Relaxed structures: P63mc ZnO(10-10) on P2/c ScNbO4(010)

3 cells of ZnO(10-10) on 2 of ScNbO4(010), with [0001] along [001]; the film is strained by −0.1% and −2.7% in the plane and +1.6% along its normal. The learned potential PET-MAD placed the film on the substrate, for up to three pairs of terminations. DFT then relaxed up to 6 Å on each side of the interface, with the rest of the substrate held and the rest of the film rigid, and the same atoms of each slab alone.

The interface (16 Nb, 112 O, 16 Sc and 48 Zn atoms), relaxed in r2SCAN+rVV10:
192
Lattice="0.1017 5.0879 0 -9.6353 0 0 0 0 57.6" pbc="T T F"
O -6.021 2.811 6.869
O -1.204 2.811 6.869
O -8.291 4.837 6.868
O -3.474 4.837 6.868
Sc -4.798 1.281 7.521
Sc 0.02 1.281 7.521
Nb -7.158 3.823 7.93
Nb -2.34 3.823 7.93
O -6.14 0.254 8.504
O -1.322 0.254 8.504
O -8.273 2.305 8.509
O -3.456 2.305 8.509
O -6.093 2.808 9.642
O -1.276 2.808 9.642
O -8.213 4.832 9.641
O -3.395 4.832 9.641
Nb -7.199 1.275 10.148
Nb -2.382 1.275 10.148
Sc -9.557 3.816 10.836
Sc -4.74 3.816 10.836
O -5.952 0.456 11.277
O -1.135 0.456 11.277
O -8.453 2.088 11.278
O -3.635 2.088 11.278
O -5.896 3.017 12.53
O -1.079 3.017 12.53
O -8.404 4.614 12.53
O -3.586 4.614 12.53
Sc -4.792 1.272 12.925
Sc 0.025 1.272 12.925
Nb -7.15 3.816 13.681
Nb -2.333 3.816 13.681
O -6.166 0.313 14.128
O -1.348 0.313 14.128
O -8.237 2.231 14.128
O -3.419 2.231 14.128
O -6.115 2.857 15.319
O -1.297 2.857 15.319
O -8.186 4.775 15.319
O -3.368 4.775 15.319
Nb -7.201 1.272 15.766
Nb -2.383 1.272 15.766
Sc -4.741 3.816 16.522
Sc 0.076 3.816 16.522
O -5.947 0.473 16.917
O -1.13 0.473 16.917
O -8.455 2.071 16.917
O -3.637 2.071 16.917
O -5.896 3.017 18.202
O -1.079 3.017 18.202
O -8.404 4.614 18.202
O -3.586 4.614 18.202
Sc -4.792 1.272 18.597
Sc 0.025 1.272 18.597
Nb -7.15 3.816 19.353
Nb -2.333 3.816 19.353
O -6.166 0.313 19.8
O -1.348 0.313 19.8
O -8.237 2.231 19.8
O -3.419 2.231 19.8
O -6.115 2.857 20.992
O -1.297 2.857 20.992
O -8.186 4.775 20.992
O -3.368 4.775 20.992
Nb -7.201 1.272 21.439
Nb -2.383 1.272 21.439
Sc -4.741 3.816 22.195
Sc 0.076 3.816 22.195
O -5.947 0.473 22.59
O -1.13 0.473 22.59
O -8.455 2.071 22.59
O -3.637 2.071 22.59
O -5.905 3.001 23.87
O -1.071 3.031 23.892
O -8.417 4.597 23.88
O -3.583 4.626 23.88
Sc 0.025 1.271 24.229
Sc -4.788 1.277 24.27
Nb -7.172 3.777 25.031
Nb -2.311 3.86 25.042
O -6.179 0.272 25.416
O -1.373 0.392 25.421
O -8.234 2.163 25.438
O -3.417 2.28 25.47
O -6.126 2.837 26.666
O -1.256 2.962 26.745
O -8.219 4.672 26.721
O -3.332 4.78 26.694
Nb -7.232 1.201 27.035
Nb -2.326 1.346 27.063
Sc -4.7 3.764 27.753
O -5.952 0.428 28.139
Sc -9.514 3.778 28.148
O -1.063 0.567 28.178
O -3.633 2.01 28.238
O -8.377 1.975 28.297
Zn -4.703 0.946 29.766
O -4.61 3.995 29.824
O -8.055 4.114 29.839
O -1.271 3.743 29.857
Zn -7.954 0.954 29.999
Zn -1.455 0.653 30.121
Zn -2.995 3.306 30.717
Zn -6.335 3.532 30.687
O -6.286 1.548 30.808
O -3.093 1.335 30.864
O -9.541 1.395 31.035
Zn -9.423 3.347 31.06
O -3.036 3.916 32.638
O -6.245 4.006 32.627
Zn -3.118 0.8 32.735
Zn -6.272 0.894 32.665
Zn -9.499 0.826 32.888
O -9.454 3.957 32.871
Zn -4.65 3.407 33.645
O -7.846 1.433 33.712
O -4.699 1.431 33.699
O -1.528 1.403 33.716
Zn -7.772 3.398 33.7
Zn -1.491 3.367 33.704
Zn -7.903 0.837 35.571
Zn -4.691 0.837 35.571
Zn -1.48 0.837 35.571
O -7.851 3.958 35.564
O -4.639 3.958 35.564
O -1.428 3.958 35.564
O -9.508 1.413 36.539
O -6.296 1.413 36.539
O -3.084 1.413 36.539
Zn -9.459 3.381 36.533
Zn -6.247 3.381 36.533
Zn -3.035 3.381 36.533
Zn -9.509 0.837 38.414
Zn -6.297 0.837 38.414
Zn -3.085 0.837 38.414
O -9.457 3.958 38.408
O -6.245 3.958 38.408
O -3.034 3.958 38.408
O -7.902 1.413 39.383
O -4.69 1.413 39.383
O -1.478 1.413 39.383
Zn -7.853 3.381 39.377
Zn -4.641 3.381 39.377
Zn -1.429 3.381 39.377
Zn -7.903 0.837 41.258
Zn -4.691 0.837 41.258
Zn -1.48 0.837 41.258
O -7.851 3.958 41.251
O -4.639 3.958 41.251
O -1.428 3.958 41.251
O -9.508 1.413 42.227
O -6.296 1.413 42.227
O -3.084 1.413 42.227
Zn -9.459 3.381 42.22
Zn -6.247 3.381 42.22
Zn -3.035 3.381 42.22
Zn -9.509 0.837 44.101
Zn -6.297 0.837 44.101
Zn -3.085 0.837 44.101
O -9.457 3.958 44.095
O -6.245 3.958 44.095
O -3.034 3.958 44.095
O -7.902 1.413 45.07
O -4.69 1.413 45.07
O -1.478 1.413 45.07
Zn -7.853 3.381 45.064
Zn -4.641 3.381 45.064
Zn -1.429 3.381 45.064
O -7.854 3.973 46.924
O -4.642 3.973 46.924
O -1.43 3.973 46.924
Zn -7.903 0.859 46.963
Zn -4.691 0.859 46.963
Zn -1.479 0.859 46.963
Zn -9.46 3.373 47.843
Zn -6.248 3.373 47.843
Zn -3.036 3.373 47.843
O -9.509 1.417 47.923
O -6.297 1.417 47.923
O -3.086 1.417 47.923
O -9.467 3.975 49.743
O -6.256 3.975 49.743
O -3.044 3.975 49.743
Zn -9.506 0.84 49.88
Zn -6.295 0.84 49.88
Zn -3.083 0.84 49.88
Zn -7.859 3.202 50.411
Zn -4.647 3.202 50.411
Zn -1.435 3.202 50.411
O -7.903 1.393 50.741
O -4.691 1.393 50.741
O -1.48 1.393 50.741

The strained slab of P63mc ZnO(10-10) alone (48 O and 48 Zn atoms), relaxed in r2SCAN+rVV10:
96
Lattice="0.1017 5.0879 0 -9.6353 0 0 0 0 34.56" pbc="T T F"
O -7.852 3.939 6.856
O -4.64 3.94 6.856
O -1.428 3.94 6.856
Zn -7.91 0.661 7.187
Zn -4.697 0.661 7.187
Zn -1.485 0.661 7.187
Zn -9.455 3.386 7.717
Zn -6.243 3.387 7.717
Zn -3.031 3.387 7.717
O -9.517 1.432 7.855
O -6.305 1.433 7.854
O -3.093 1.433 7.855
O -9.458 3.962 9.672
O -6.246 3.962 9.673
O -3.034 3.962 9.673
Zn -9.511 0.83 9.755
Zn -6.299 0.83 9.755
Zn -3.088 0.83 9.755
Zn -7.852 3.405 10.635
Zn -4.64 3.405 10.635
Zn -1.428 3.405 10.635
O -7.905 1.431 10.673
O -4.694 1.431 10.674
O -1.482 1.431 10.673
Zn -7.903 0.839 12.534
Zn -4.691 0.839 12.534
Zn -1.48 0.839 12.534
O -7.851 3.96 12.527
O -4.639 3.96 12.527
O -1.428 3.96 12.527
O -9.508 1.415 13.503
O -6.296 1.415 13.503
O -3.084 1.415 13.503
Zn -9.459 3.383 13.496
Zn -6.247 3.383 13.496
Zn -3.035 3.383 13.496
Zn -9.509 0.839 15.377
Zn -6.297 0.839 15.377
Zn -3.086 0.839 15.377
O -9.457 3.96 15.371
O -6.245 3.96 15.371
O -3.034 3.96 15.371
O -7.902 1.415 16.346
O -4.69 1.415 16.346
O -1.478 1.415 16.346
Zn -7.853 3.383 16.34
Zn -4.641 3.383 16.34
Zn -1.429 3.383 16.34
Zn -7.903 0.839 18.221
Zn -4.691 0.839 18.221
Zn -1.48 0.839 18.221
O -7.851 3.96 18.214
O -4.639 3.96 18.214
O -1.428 3.96 18.214
O -9.508 1.415 19.19
O -6.296 1.415 19.19
O -3.084 1.415 19.19
Zn -9.459 3.383 19.183
Zn -6.247 3.383 19.183
Zn -3.035 3.383 19.183
Zn -9.509 0.839 21.064
Zn -6.297 0.839 21.064
Zn -3.086 0.839 21.064
O -9.457 3.96 21.058
O -6.245 3.96 21.058
O -3.034 3.96 21.058
O -7.902 1.415 22.033
O -4.69 1.415 22.033
O -1.478 1.415 22.033
Zn -7.853 3.383 22.027
Zn -4.641 3.383 22.027
Zn -1.429 3.383 22.027
Zn -7.903 0.861 23.926
Zn -4.691 0.861 23.926
Zn -1.479 0.861 23.926
O -7.854 3.975 23.887
O -4.642 3.975 23.887
O -1.43 3.975 23.887
Zn -9.46 3.375 24.806
Zn -6.248 3.375 24.806
Zn -3.036 3.375 24.806
O -9.509 1.418 24.887
O -6.298 1.418 24.887
O -3.086 1.418 24.887
O -9.467 3.977 26.706
O -6.256 3.977 26.706
O -3.044 3.977 26.706
Zn -9.507 0.842 26.843
Zn -6.295 0.842 26.843
Zn -3.083 0.842 26.843
Zn -7.859 3.204 27.374
Zn -4.647 3.204 27.374
Zn -1.435 3.204 27.374
O -7.903 1.395 27.704
O -4.692 1.395 27.704
O -1.48 1.395 27.704
